Relaxed surfaces of Te2SCd3 (Cc)

Miller indices refer to the conventional cell with roughly a = 7.8 Å, b = 13.4 Å, c = 7.8 Å, beta = 109.5°. A slab's termination, or an adsorbate's site, needn't be the most stable one. Unless it was free, the lattice is the bulk crystal's, which may come from another functional.

A (010) slab (12 Cd, 4 S and 8 Te atoms), relaxed in r2SCAN with the first 8 atoms held:
24
Lattice="7.7288 0 0 2.56 7.3084 0 0 0 25.8097" pbc="T T F"
Cd 7.822 2.8 11.481
Te 5.136 3.649 11.63
Te 10.281 7.303 11.758
Cd 5.238 6.455 11.907
Cd 3.882 2.562 13.929
Te 9.007 3.667 13.903
S 3.869 0 14.006
Cd 8.884 6.506 14.096
Te 10.169 7.264 6.949
S 5.122 3.632 7.261
Cd 4.782 6.034 7.766
Cd 7.297 2.57 7.872
Cd 3.748 2.868 9.238
S 1.29 3.671 9.378
Cd 9.091 6.262 9.354
Te 3.906 0.044 9.522
S 0.027 0.024 16.09
Te 5.207 3.708 16.114
Cd 5.087 6.567 16.113
Cd 7.817 2.606 16.29
Cd 8.777 6.197 17.721
Cd 3.531 2.533 17.944
Te 6.326 7.185 18.571
Te 8.867 3.613 18.711

A (010) slab (12 Cd, 4 S and 8 Te atoms), relaxed in r2SCAN:
24
Lattice="7.7288 0 0 2.56 7.3084 0 0 0 25.8964" pbc="T T F"
Te 6.363 7.243 7.091
S 1.306 3.69 7.225
Cd 3.457 2.595 7.789
Cd 8.762 6.073 7.875
Cd 7.861 2.838 9.275
Te 5.217 3.715 9.612
Cd 5.375 6.551 9.636
Te 0.091 0.061 9.725
Te 1.328 3.712 11.746
S 3.936 0.043 11.835
Cd 3.935 2.611 11.901
Cd 8.952 6.544 12.072
Cd 5.087 6.544 13.824
Cd 7.799 2.611 13.996
S 0.072 0.043 14.061
Te 5.192 3.712 14.151
Te 3.955 0.061 16.171
Te 1.353 3.715 16.284
Cd 9.239 6.551 16.261
Cd 3.996 2.838 16.622
Cd 4.897 6.073 18.022
Cd 7.322 2.595 18.107
S 5.17 3.69 18.671
Te 10.228 7.243 18.806

A (101) slab (30 Cd, 10 S and 20 Te atoms), relaxed in r2SCAN with the first 12 atoms held:
60
Lattice="12.6203 0 0 0 13.4258 0 0 0 23.6505" pbc="T T F"
Cd 4.7 0.955 11.666
Cd 11.011 5.758 11.666
Te 6.3 3.293 11.825
Te 12.611 3.42 11.825
S 0.004 7.758 11.828
Te 6.316 7.861 11.814
Cd 11.159 9.857 11.834
Cd 4.848 10.282 11.834
Te 0.006 12.278 11.814
S 6.314 12.381 11.828
Cd 10.959 1.121 11.985
Cd 4.649 5.592 11.985
Te 0.116 3.305 7.055
Te 6.426 3.408 7.055
Te 0.103 7.835 7.126
Te 6.413 12.303 7.126
S 6.468 7.77 7.347
S 0.158 12.369 7.347
Cd 11.502 0.984 7.894
Cd 5.053 1.161 7.946
Cd 11.363 5.552 7.946
Cd 5.192 5.729 7.894
Cd 5.297 9.883 7.857
Cd 11.608 10.255 7.857
Cd 7.921 7.676 9.414
Cd 1.611 12.463 9.414
Cd 1.594 3.15 9.456
Cd 7.905 3.563 9.456
S 3.156 1.087 9.596
S 9.466 5.625 9.596
Cd 1.379 7.842 9.637
Te 9.443 10.048 9.585
Te 3.133 10.091 9.585
Cd 7.689 12.297 9.637
Te 9.381 1.149 9.653
Te 3.071 5.564 9.653
Te 3.128 1.143 14.008
S 9.398 1.085 14.032
S 3.088 5.628 14.032
Te 9.438 5.57 14.008
Cd 1.506 7.686 13.974
Cd 7.816 12.452 13.974
Te 3.113 10.048 14.057
Te 9.423 10.091 14.057
Cd 7.904 3.183 14.205
Cd 1.594 3.53 14.205
Cd 7.754 7.816 14.286
Cd 1.444 12.323 14.286
Cd 11.344 1.021 15.627
Cd 5.034 5.692 15.627
Cd 5.193 1.127 15.843
Cd 11.503 5.586 15.843
Cd 5.26 9.96 15.808
Cd 11.57 10.179 15.808
S 6.257 7.75 16.301
S 12.567 12.388 16.301
Te 0.28 7.865 16.523
Te 6.59 12.274 16.523
Te 0.111 3.231 16.59
Te 6.421 3.482 16.59

A (22-1) slab (24 Cd, 8 S and 16 Te atoms), relaxed in r2SCAN with the first 18 atoms held:
48
Lattice="7.7495 0 0 1.3159 14.7657 0 0 0 27.1987" pbc="T T F"
Cd 1.056 2.719 11.279
Cd 5.006 13.823 11.514
Te 2.304 14.67 11.546
Cd 7.552 10.004 12.145
Te 4.921 11.065 12.098
S 7.501 7.467 12.635
Cd 2.095 6.425 12.859
S 2.2 3.874 13.261
Cd 4.618 3.041 13.381
Te 4.791 0.259 13.817
Cd 8.817 14.226 14.042
Te 8.704 11.415 14.336
Cd 3.649 10.621 14.592
Cd 6.283 6.958 14.828
Te 3.581 7.806 14.86
Te 6.197 4.2 15.411
Cd 1.079 3.14 15.459
S 1.029 0.603 15.949
Te 2.047 14.141 6.911
Te 4.793 10.475 7.487
Cd 4.377 13.213 7.868
Te 7.37 6.881 8.032
Cd 7.19 9.611 8.518
Te 2.028 3.005 8.608
Cd 1.972 5.726 8.914
Cd 8.662 13.446 9.265
S 6.177 14.347 9.346
Cd 4.454 2.059 9.431
Cd 3.388 10.042 9.854
S 8.718 10.88 10.042
Cd 6.261 6.429 10.55
Te 3.545 7.265 10.586
Te 6.111 3.62 11.068
Cd 4.768 14.426 16.245
S 4.855 11.814 16.554
Cd 7.324 11.069 16.788
Te 7.382 8.207 17.14
Cd 2.355 7.445 17.333
Te 2.42 4.554 17.558
Cd 8.528 14.526 17.711
Cd 5.082 3.428 17.937
Cd 3.319 10.842 18.266
Te 4.759 0.759 18.525
Cd 5.458 7.286 18.921
Cd 7.983 4.82 18.989
Te 8.732 12.1 19.018
S 3.42 8.57 19.323
S 5.818 4.994 19.896
